Relaxed structures: InFeB2O6

In InFeB2O6, one In atom in 7 was replaced by Mg or Hg. All runs used one cell of 70 atoms, in which the atoms and the lattice relaxed.

Mg substituting for In in InFeB2O6 (R-3), 1 in 7, spin-polarized, not the ground state, relaxed in r2SCAN:
{"group": "R-3", "cell": {"a": 12.5, "c": 14.958}, "sites": [["B", "6c", 0, 0, 0.2542], ["B", "18f", 0.046, 0.8101, 0.4123], ["B", "18f", 0.048, 0.8095, 0.9212], ["Fe", "3a", 0, 0, 0], ["Fe", "18f", 0.0474, 0.8119, 0.6647], ["In", "18f", 0.0478, 0.8089, 0.1666], ["Mg", "3b", 0, 0, 0.5], ["O", "18f", 0.0081, 0.6549, 0.0792], ["O", "18f", 0.0284, 0.4693, 0.4132], ["O", "18f", 0.0356, 0.1234, 0.2528], ["O", "18f", 0.0401, 0.153, 0.5865], ["O", "18f", 0.0549, 0.4636, 0.7468], ["O", "18f", 0.0599, 0.4963, 0.0795], ["O", "18f", 0.0672, 0.1504, 0.9202]]}

Mg substituting for In in InFeB2O6 (R-3), 1 in 7, spin-polarized, not the ground state, relaxed in PBEsol:
{"group": "R-3", "cell": {"a": 12.514, "c": 14.875}, "sites": [["B", "6c", 0, 0, 0.2541], ["B", "18f", 0.0459, 0.236, 0.412], ["B", "18f", 0.048, 0.2386, 0.9212], ["Fe", "3a", 0, 0, 0], ["Fe", "18f", 0.0474, 0.2353, 0.6646], ["In", "18f", 0.0478, 0.239, 0.1665], ["Mg", "3b", 0, 0, 0.5], ["O", "18f", 0.0075, 0.353, 0.079], ["O", "18f", 0.0286, 0.5587, 0.4131], ["O", "18f", 0.0354, 0.9118, 0.2528], ["O", "18f", 0.0407, 0.8873, 0.5866], ["O", "18f", 0.0543, 0.5912, 0.7468], ["O", "18f", 0.0604, 0.5642, 0.0795], ["O", "18f", 0.067, 0.9171, 0.9204]]}

Mg substituting for In in InFeB2O6 (R-3), 1 in 7, spin-polarized, not the ground state, relaxed in r2SCAN+rVV10:
{"group": "R-3", "cell": {"a": 12.482, "c": 14.871}, "sites": [["B", "6c", 0, 0, 0.2543], ["B", "18f", 0.046, 0.8102, 0.4123], ["B", "18f", 0.048, 0.8095, 0.9211], ["Fe", "3a", 0, 0, 0], ["Fe", "18f", 0.0474, 0.8118, 0.6647], ["In", "18f", 0.0478, 0.8089, 0.1666], ["Mg", "3b", 0, 0, 0.5], ["O", "18f", 0.008, 0.6549, 0.0792], ["O", "18f", 0.0285, 0.4696, 0.4132], ["O", "18f", 0.0355, 0.1235, 0.2529], ["O", "18f", 0.0402, 0.1528, 0.5863], ["O", "18f", 0.0547, 0.4635, 0.7468], ["O", "18f", 0.0598, 0.4961, 0.0795], ["O", "18f", 0.0671, 0.1502, 0.9202]]}

Hg substituting for In in InFeB2O6 (R-3), 1 in 7, spin-polarized, not the ground state, relaxed in r2SCAN:
{"group": "R-3", "cell": {"a": 12.559, "c": 15.059}, "sites": [["B", "6c", 0, 0, 0.2535], ["B", "18f", 0.0469, 0.2373, 0.9205], ["B", "18f", 0.0482, 0.2408, 0.4101], ["Fe", "3a", 0, 0, 0], ["Fe", "18f", 0.0495, 0.2382, 0.6673], ["Hg", "3b", 0, 0, 0.5], ["In", "18f", 0.0476, 0.2382, 0.1666], ["O", "18f", 0.0043, 0.3512, 0.0795], ["O", "18f", 0.0269, 0.5596, 0.4145], ["O", "18f", 0.0347, 0.9119, 0.2523], ["O", "18f", 0.042, 0.8805, 0.5932], ["O", "18f", 0.0555, 0.5905, 0.7466], ["O", "18f", 0.0602, 0.5636, 0.0802], ["O", "18f", 0.0673, 0.9172, 0.92]]}

Hg substituting for In in InFeB2O6 (R-3), 1 in 7, spin-polarized, not the ground state, relaxed in PBEsol:
{"group": "R-3", "cell": {"a": 12.571, "c": 14.982}, "sites": [["B", "6c", 0, 0, 0.2536], ["B", "18f", 0.0468, 0.2373, 0.9204], ["B", "18f", 0.0481, 0.241, 0.4097], ["Fe", "3a", 0, 0, 0], ["Fe", "18f", 0.0496, 0.2379, 0.6669], ["Hg", "3b", 0, 0, 0.5], ["In", "18f", 0.0475, 0.2382, 0.1665], ["O", "18f", 0.0036, 0.3507, 0.079], ["O", "18f", 0.027, 0.5594, 0.4146], ["O", "18f", 0.0343, 0.9113, 0.2523], ["O", "18f", 0.0425, 0.8806, 0.5937], ["O", "18f", 0.0549, 0.5902, 0.7466], ["O", "18f", 0.0604, 0.5638, 0.0802], ["O", "18f", 0.0673, 0.9176, 0.92]]}

Hg substituting for In in InFeB2O6 (R-3), 1 in 7, spin-polarized, not the ground state, relaxed in r2SCAN+rVV10:
{"group": "R-3", "cell": {"a": 12.541, "c": 14.966}, "sites": [["B", "6c", 0, 0, 0.2536], ["B", "18f", 0.0469, 0.2373, 0.9205], ["B", "18f", 0.0482, 0.2407, 0.4103], ["Fe", "3a", 0, 0, 0], ["Fe", "18f", 0.0494, 0.2382, 0.6672], ["Hg", "3b", 0, 0, 0.5], ["In", "18f", 0.0476, 0.2382, 0.1666], ["O", "18f", 0.0042, 0.3512, 0.0796], ["O", "18f", 0.027, 0.5595, 0.4145], ["O", "18f", 0.0347, 0.9117, 0.2523], ["O", "18f", 0.0421, 0.8807, 0.5929], ["O", "18f", 0.0553, 0.5904, 0.7466], ["O", "18f", 0.0602, 0.5638, 0.0803], ["O", "18f", 0.0672, 0.9172, 0.9199]]}
